Computed properties of GeIn4STe6 (P-3m1)

This crystal was modelled from GeBi4STe6 (P-3m1; itself a constructed crystal) by replacing Bi by In.

Structure relaxed by r2SCAN+rVV10 in the program VASP. Also run on that structure: LDA (GPAW). Relaxed separately: rev-vdW-DF2 (Quantum ESPRESSO).

Computing times, on virtual CPUs of a shared Intel Xeon server
Method | k-points | One run
r2SCAN+rVV10 (VASP) | 10×10×2 | not given
rev-vdW-DF2 (Quantum ESPRESSO) | 10×10×2 | 4.5 min on 16 CPUs
LDA (GPAW) | 10×10×2 | not given
v2-sregTM (VASP) | 10×10×2 | not given
One run is the wall time to compute the 12-atom cell from scratch, at fixed geometry with those k-points, plus any analysis of its bands, orbitals and charges, which differs between methods.

A machine-learned potential finds that this structure, once disturbed, distorts and gains at least 19 meV per atom. The formation energy's elemental references include the S8 molecule. The density of states is a broadened average over interpolated bands, and can be 20% or more from the value at the Fermi level itself.

data_GeIn4STe6
_symmetry_space_group_name_H-M 'P-3m1'
_symmetry_Int_Tables_number 164
_cell_length_a 4.186
_cell_length_b 4.186
_cell_length_c 23.309
_cell_angle_alpha 90
_cell_angle_beta 90
_cell_angle_gamma 120
loop_
_atom_site_label
_atom_site_fract_x
_atom_site_fract_y
_atom_site_fract_z
S1 0 0 0.5
Ge1 0 0 0
Te1 0 0 0.2244
Te2 0.6667 0.3333 0.3627
Te3 0.6667 0.3333 0.0722
In1 0.3333 0.6667 0.1596
In2 0.3333 0.6667 0.4273

Formation energy (eV/atom): r2SCAN+rVV10 gives −0.332, rev-vdW-DF2 gives −0.244
Volume per atom (Å³): r2SCAN+rVV10 gives 29.48, rev-vdW-DF2 gives 29.54
Density of states within 0.4 eV of E_F (states/eV per atom): r2SCAN+rVV10 gives 0.25, rev-vdW-DF2 gives 0.39, LDA gives 0.38

It has no band gap in r2SCAN+rVV10, and the states at the Fermi level are mainly Te p.